Relaxed surfaces of SnVO4 (Cmmm)

Miller indices refer to the conventional cell with roughly a = 6.5 Å, b = 6.5 Å, c = 3.1 Å. A slab's termination, or an adsorbate's site, needn't be the most stable one. Unless it was free, the lattice is the bulk crystal's, which may come from another functional.

A (100) slab (12 O, 3 Sn and 3 V atoms, net moment 2.7 μB), relaxed in RPBE:
18
Lattice="3.148 0 0 0 6.6112 0 0 0 23.6692" pbc="T T F"
O 2.665 6.605 7.178
O 1.217 1.987 8.1
O 1.217 4.612 8.1
V 0.941 6.605 8.133
Sn 2.802 3.3 8.544
O 0.212 6.605 9.694
O 3.058 3.3 10.562
O 1.563 1.336 11.839
V 1.563 3.3 11.839
O 1.563 5.263 11.839
Sn 3.137 6.605 11.839
O 0.068 3.3 13.115
O 2.914 6.605 13.983
Sn 0.324 3.3 15.134
V 2.185 6.605 15.545
O 1.91 1.987 15.577
O 1.91 4.612 15.577
O 0.462 6.605 16.5

A (100) slab with H added as an adsorbate (1 H, 24 O, 6 Sn and 6 V atoms, net moment 6.6 μB), relaxed in RPBE with the first 22 atoms held:
37
Lattice="6.296 0 0 0 6.6112 0 0 0 23.6692" pbc="T T F"
O 2.665 6.605 5.928
O 5.813 6.605 5.928
O 1.217 1.987 6.85
O 4.365 1.987 6.85
O 1.217 4.612 6.85
O 4.365 4.612 6.85
V 0.941 6.605 6.883
V 4.089 6.605 6.883
Sn 2.802 3.3 7.294
Sn 5.95 3.3 7.294
O 0.212 6.605 8.444
O 3.36 6.605 8.444
O 3.058 3.3 9.312
O 6.206 3.3 9.312
O 1.563 1.336 10.589
O 4.711 1.336 10.589
V 1.563 3.3 10.589
V 4.711 3.3 10.589
O 1.563 5.263 10.589
O 4.711 5.263 10.589
Sn 3.137 6.605 10.589
Sn 6.285 6.605 10.589
O 0.008 3.29 11.812
O 3.145 3.292 11.834
O 3.035 0.014 12.724
O 0.07 0.028 12.829
Sn 0.063 3.292 13.824
Sn 3.208 3.318 13.855
V 1.719 6.607 13.894
O 1.622 4.633 14.216
O 4.797 4.627 14.151
O 1.642 1.979 14.288
O 4.786 1.996 14.25
V 5.058 6.61 14.346
O 3.289 6.557 15.316
O 6.269 6.587 15.443
H 3.19 0.654 15.972

A (100) slab with H added as an adsorbate (1 H, 24 O, 6 Sn and 6 V atoms, net moment 6.6 μB), relaxed in RPBE with the first 22 atoms held:
37
Lattice="6.296 0 0 0 6.6112 0 0 0 23.6692" pbc="T T F"
O 2.665 6.605 5.928
O 5.813 6.605 5.928
O 1.217 1.987 6.85
O 4.365 1.987 6.85
O 1.217 4.612 6.85
O 4.365 4.612 6.85
V 0.941 6.605 6.883
V 4.089 6.605 6.883
Sn 2.802 3.3 7.294
Sn 5.95 3.3 7.294
O 0.212 6.605 8.444
O 3.36 6.605 8.444
O 3.058 3.3 9.312
O 6.206 3.3 9.312
O 1.563 1.336 10.589
O 4.711 1.336 10.589
V 1.563 3.3 10.589
V 4.711 3.3 10.589
O 1.563 5.263 10.589
O 4.711 5.263 10.589
Sn 3.137 6.605 10.589
Sn 6.285 6.605 10.589
O 0.008 3.3 11.804
O 3.141 3.3 11.832
O 3.062 6.605 12.731
O 0.071 6.605 12.825
Sn 0.054 3.3 13.811
Sn 3.2 3.3 13.856
V 1.69 6.605 13.887
O 1.606 1.971 14.236
O 4.797 1.987 14.179
O 1.606 4.628 14.236
O 4.797 4.613 14.179
V 5.044 6.605 14.325
O 3.262 6.605 15.241
O 6.218 6.605 15.463
H 3.16 6.605 16.203

A (100) slab with H added as an adsorbate (1 H, 24 O, 6 Sn and 6 V atoms, net moment 4.8 μB), relaxed in RPBE with the first 22 atoms held:
37
Lattice="6.296 0 0 0 6.6112 0 0 0 23.6692" pbc="T T F"
O 2.665 6.605 5.928
O 5.813 6.605 5.928
O 1.217 1.987 6.85
O 4.365 1.987 6.85
O 1.217 4.612 6.85
O 4.365 4.612 6.85
V 0.941 6.605 6.883
V 4.089 6.605 6.883
Sn 2.802 3.3 7.294
Sn 5.95 3.3 7.294
O 0.212 6.605 8.444
O 3.36 6.605 8.444
O 3.058 3.3 9.312
O 6.206 3.3 9.312
O 1.563 1.336 10.589
O 4.711 1.336 10.589
V 1.563 3.3 10.589
V 4.711 3.3 10.589
O 1.563 5.263 10.589
O 4.711 5.263 10.589
Sn 3.137 6.605 10.589
Sn 6.285 6.605 10.589
O 0.071 3.288 11.623
O 3.258 3.316 11.882
O 6.059 0.073 12.715
O 3.021 6.509 12.81
H 1.532 2.056 13.245
Sn 3.661 3.372 13.86
O 1.971 2.007 14.12
V 5.374 0.07 14.256
V 2.293 6.454 14.406
O 5.115 2.053 14.496
O 5.155 4.705 14.475
O 2.152 4.582 14.561
O 0.63 0.008 15.204
O 3.62 0.103 15.399
Sn 0.324 3.43 15.48

A (100) slab (24 O, 6 Sn and 6 V atoms, net moment 5.5 μB), relaxed in RPBE with the first 22 atoms held:
36
Lattice="6.296 0 0 0 6.6112 0 0 0 23.6692" pbc="T T F"
O 2.665 6.605 5.928
O 5.813 6.605 5.928
O 1.217 1.987 6.85
O 4.365 1.987 6.85
O 1.217 4.612 6.85
O 4.365 4.612 6.85
V 0.941 6.605 6.883
V 4.089 6.605 6.883
Sn 2.802 3.3 7.294
Sn 5.95 3.3 7.294
O 0.212 6.605 8.444
O 3.36 6.605 8.444
O 3.058 3.3 9.312
O 6.206 3.3 9.312
O 1.563 1.336 10.589
O 4.711 1.336 10.589
V 1.563 3.3 10.589
V 4.711 3.3 10.589
O 1.563 5.263 10.589
O 4.711 5.263 10.589
Sn 3.137 6.605 10.589
Sn 6.285 6.605 10.589
O 0.071 3.3 11.862
O 3.216 3.3 11.867
O 2.913 6.604 12.727
O 6.077 6.605 12.739
Sn 0.325 3.299 13.878
Sn 3.472 3.299 13.885
O 1.909 1.986 14.329
O 5.059 1.989 14.319
O 1.908 4.612 14.33
O 5.059 4.61 14.318
V 2.181 6.605 14.281
V 5.334 6.605 14.303
O 3.617 6.605 15.234
O 0.449 6.605 15.265

A (100) slab with OH added as an adsorbate (1 H, 25 O, 6 Sn and 6 V atoms, net moment 4.8 μB), relaxed in RPBE with the first 22 atoms held:
38
Lattice="6.296 0 0 0 6.6112 0 0 0 23.6692" pbc="T T F"
O 2.665 6.605 5.928
O 5.813 6.605 5.928
O 1.217 1.987 6.85
O 4.365 1.987 6.85
O 1.217 4.612 6.85
O 4.365 4.612 6.85
V 0.941 6.605 6.883
V 4.089 6.605 6.883
Sn 2.802 3.3 7.294
Sn 5.95 3.3 7.294
O 0.212 6.605 8.444
O 3.36 6.605 8.444
O 3.058 3.3 9.312
O 6.206 3.3 9.312
O 1.563 1.336 10.589
O 4.711 1.336 10.589
V 1.563 3.3 10.589
V 4.711 3.3 10.589
O 1.563 5.263 10.589
O 4.711 5.263 10.589
Sn 3.137 6.605 10.589
Sn 6.285 6.605 10.589
O 6.282 3.3 11.625
O 3.271 3.3 11.879
O 6.074 6.593 12.703
O 2.99 0.004 12.777
Sn 3.65 3.302 13.876
V 5.445 0 14.265
O 2.115 2.003 14.434
O 5.225 1.99 14.379
O 2.101 4.607 14.399
O 5.226 4.604 14.414
V 2.331 6.603 14.372
Sn 0.507 3.303 14.897
O 0.653 0.005 15.201
O 3.738 6.603 15.314
O 0.438 3.35 16.88
H 0.888 2.572 17.252

A (100) slab with H added as an adsorbate (1 H, 24 O, 6 Sn and 6 V atoms, net moment 3.2 μB), relaxed in RPBE with the first 22 atoms held:
37
Lattice="6.296 0 0 0 6.6112 0 0 0 23.6692" pbc="T T F"
O 2.665 6.605 5.928
O 5.813 6.605 5.928
O 1.217 1.987 6.85
O 4.365 1.987 6.85
O 1.217 4.612 6.85
O 4.365 4.612 6.85
V 0.941 6.605 6.883
V 4.089 6.605 6.883
Sn 2.802 3.3 7.294
Sn 5.95 3.3 7.294
O 0.212 6.605 8.444
O 3.36 6.605 8.444
O 3.058 3.3 9.312
O 6.206 3.3 9.312
O 1.563 1.336 10.589
O 4.711 1.336 10.589
V 1.563 3.3 10.589
V 4.711 3.3 10.589
O 1.563 5.263 10.589
O 4.711 5.263 10.589
Sn 3.137 6.605 10.589
Sn 6.285 6.605 10.589
O 3.379 3.322 11.872
O 6.006 3.304 11.859
O 3.135 6.482 12.715
O 6.238 6.588 12.714
Sn 4.652 3.284 13.655
V 3.016 0.243 14.366
O 2.992 1.997 14.372
V 6.132 6.548 14.386
O 6.037 1.964 14.558
O 6.088 4.614 14.596
O 3.187 4.502 14.741
O 1.468 0.003 15.215
O 4.512 0.018 15.283
Sn 1.195 3.207 15.54
H 3.651 4.702 15.576

A (100) slab with H added as an adsorbate (1 H, 24 O, 6 Sn and 6 V atoms, net moment 4.8 μB), relaxed in RPBE with the first 22 atoms held:
37
Lattice="6.296 0 0 0 6.6112 0 0 0 23.6692" pbc="T T F"
O 2.665 6.605 5.928
O 5.813 6.605 5.928
O 1.217 1.987 6.85
O 4.365 1.987 6.85
O 1.217 4.612 6.85
O 4.365 4.612 6.85
V 0.941 6.605 6.883
V 4.089 6.605 6.883
Sn 2.802 3.3 7.294
Sn 5.95 3.3 7.294
O 0.212 6.605 8.444
O 3.36 6.605 8.444
O 3.058 3.3 9.312
O 6.206 3.3 9.312
O 1.563 1.336 10.589
O 4.711 1.336 10.589
V 1.563 3.3 10.589
V 4.711 3.3 10.589
O 1.563 5.263 10.589
O 4.711 5.263 10.589
Sn 3.137 6.605 10.589
Sn 6.285 6.605 10.589
O 6.267 3.348 11.653
O 3.292 3.256 11.92
O 6.141 0.044 12.692
O 2.961 6.55 12.77
H 5.924 4.245 13.151
Sn 3.783 3.16 13.897
O 5.477 4.475 14.017
V 5.652 0.1 14.328
V 2.543 6.461 14.396
O 5.411 1.939 14.485
O 2.384 4.497 14.615
O 2.401 1.848 14.689
O 4.126 6.399 15.253
O 0.787 6.506 15.259
Sn 0.846 3.155 15.528

A (100) slab (24 O, 6 Sn and 6 V atoms, net moment 3.8 μB), relaxed in RPBE with the first 22 atoms held:
36
Lattice="6.296 0 0 0 6.6112 0 0 0 23.6692" pbc="T T F"
O 2.665 6.605 5.928
O 5.813 6.605 5.928
O 1.217 1.987 6.85
O 4.365 1.987 6.85
O 1.217 4.612 6.85
O 4.365 4.612 6.85
V 0.941 6.605 6.883
V 4.089 6.605 6.883
Sn 2.802 3.3 7.294
Sn 5.95 3.3 7.294
O 0.212 6.605 8.444
O 3.36 6.605 8.444
O 3.058 3.3 9.312
O 6.206 3.3 9.312
O 1.563 1.336 10.589
O 4.711 1.336 10.589
V 1.563 3.3 10.589
V 4.711 3.3 10.589
O 1.563 5.263 10.589
O 4.711 5.263 10.589
Sn 3.137 6.605 10.589
Sn 6.285 6.605 10.589
O 6.216 3.3 11.597
O 3.223 3.299 11.853
O 6.14 6.604 12.71
O 3.064 6.602 12.798
Sn 3.539 3.297 13.871
V 5.415 6.602 14.241
O 5.075 1.922 14.33
O 5.075 4.672 14.331
O 2.038 1.94 14.426
O 2.039 4.656 14.427
V 2.337 6.601 14.353
O 0.499 6.603 15.234
Sn 0.411 3.296 15.297
O 3.674 6.603 15.355
